Relaxed structures from a DFT study of SiCH3 adsorbed on Ru/Si-terminated CsCl-type RuSi(110)

They can include metastable forms and reference structures, such as a clean host or a free molecule. Learned potentials proposed many of the starting structures, and made any amorphous part.

A slab (CH3Ru32Si33), relaxed in rev-vdW-DF2 with the first 32 atoms held:
69
Lattice="10.1525 0 0 -3.3842 9.5719 0 0 0 22.5" pbc="T T F"
Ru 0.846 1.196 6
Si 3.384 1.196 6
Ru 5.922 1.196 6
Si 8.46 1.196 6
Si 0 3.59 6
Ru 2.538 3.59 6
Si 5.076 3.59 6
Ru 7.614 3.59 6
Ru -0.846 5.982 6
Si 1.692 5.982 6
Ru 4.23 5.982 6
Si 6.768 5.982 6
Si -1.692 8.375 6
Ru 0.846 8.375 6
Si 3.384 8.375 6
Ru 5.922 8.375 6
Si 0 0 8.072
Ru 2.538 0 8.072
Si 5.076 0 8.072
Ru 7.614 0 8.072
Ru -0.846 2.393 8.072
Si 1.692 2.393 8.072
Ru 4.23 2.393 8.072
Si 6.768 2.393 8.072
Si -1.692 4.786 8.072
Ru 0.846 4.786 8.072
Si 3.384 4.786 8.072
Ru 5.922 4.786 8.072
Ru -2.538 7.179 8.072
Si 0 7.179 8.072
Ru 2.538 7.179 8.072
Si 5.076 7.179 8.072
Ru 0.848 1.195 10.088
Ru 5.927 1.195 10.087
Si -0.03 3.552 10.139
Ru 2.514 3.607 10.131
Ru 7.617 3.585 10.087
Ru -0.833 5.97 10.112
Ru 4.206 5.999 10.131
Ru 0.862 8.367 10.112
Si 3.409 8.416 10.139
Ru 5.924 8.374 10.088
Si 3.386 1.194 10.184
Si 8.463 1.195 10.182
Si 5.088 3.581 10.174
Si 1.684 5.988 10.21
Si 6.771 5.982 10.184
Si -1.698 8.38 10.178
Ru 2.524 0.013 12.128
Ru -0.836 2.394 12.12
Ru 4.254 2.367 12.123
Ru 5.955 4.772 12.123
Ru 7.597 7.188 12.128
Ru 4.233 9.562 12.12
Si 3.479 4.719 12.222
Ru 0.829 4.805 12.2
Si -0.061 7.222 12.226
Ru 2.514 7.189 12.2
Si 0 0 12.279
Si 1.702 2.402 12.284
Si 6.777 2.387 12.275
Si -1.679 4.797 12.306
Si 5.071 7.166 12.284
Si 1.686 9.556 12.306
Si 1.891 5.842 13.978
C 2.093 5.7 15.832
H 3.06 6.116 16.148
H 2.012 4.652 16.151
H 1.288 6.278 16.314

A slab (CH3Ru32Si33), relaxed in rev-vdW-DF2 with the first 32 atoms held:
69
Lattice="10.1525 0 0 -3.3842 9.5719 0 0 0 22.5" pbc="T T F"
Ru 0.846 1.196 6
Si 3.384 1.196 6
Ru 5.922 1.196 6
Si 8.46 1.196 6
Si 0 3.59 6
Ru 2.538 3.59 6
Si 5.076 3.59 6
Ru 7.614 3.59 6
Ru -0.846 5.982 6
Si 1.692 5.982 6
Ru 4.23 5.982 6
Si 6.768 5.982 6
Si -1.692 8.375 6
Ru 0.846 8.375 6
Si 3.384 8.375 6
Ru 5.922 8.375 6
Si 0 0 8.072
Ru 2.538 0 8.072
Si 5.076 0 8.072
Ru 7.614 0 8.072
Ru -0.846 2.393 8.072
Si 1.692 2.393 8.072
Ru 4.23 2.393 8.072
Si 6.768 2.393 8.072
Si -1.692 4.786 8.072
Ru 0.846 4.786 8.072
Si 3.384 4.786 8.072
Ru 5.922 4.786 8.072
Ru -2.538 7.179 8.072
Si 0 7.179 8.072
Ru 2.538 7.179 8.072
Si 5.076 7.179 8.072
Ru 0.846 1.196 10.094
Ru 5.922 1.197 10.093
Ru 2.528 3.576 10.082
Ru 7.591 3.606 10.118
Ru -0.846 5.983 10.093
Ru 4.23 5.983 10.115
Ru 0.87 8.359 10.118
Ru 5.932 8.389 10.082
Si 3.385 1.186 10.178
Si 8.46 1.207 10.177
Si -0.01 3.587 10.177
Si 5.082 3.583 10.194
Si 1.684 5.986 10.194
Si 6.776 5.98 10.194
Si -1.682 8.378 10.178
Si 3.379 8.382 10.194
Ru 7.62 0.034 12.124
Ru 4.224 2.36 12.125
Ru 9.298 2.399 12.126
Ru 0.816 4.769 12.124
Ru -2.509 7.196 12.125
Ru -0.838 9.566 12.126
Si 3.271 4.626 12.156
Ru 5.864 4.827 12.195
Ru 2.598 7.137 12.197
Si 5.189 7.338 12.154
Si 0.034 0.048 12.309
Si 1.658 2.345 12.309
Si 6.758 2.443 12.279
Si 8.409 4.779 12.28
Si 0.051 7.186 12.28
Si 1.703 9.521 12.281
Si 4.23 5.982 13.81
C 4.222 5.998 15.687
H 4.427 7.021 16.036
H 4.984 5.316 16.085
H 3.229 5.697 16.051
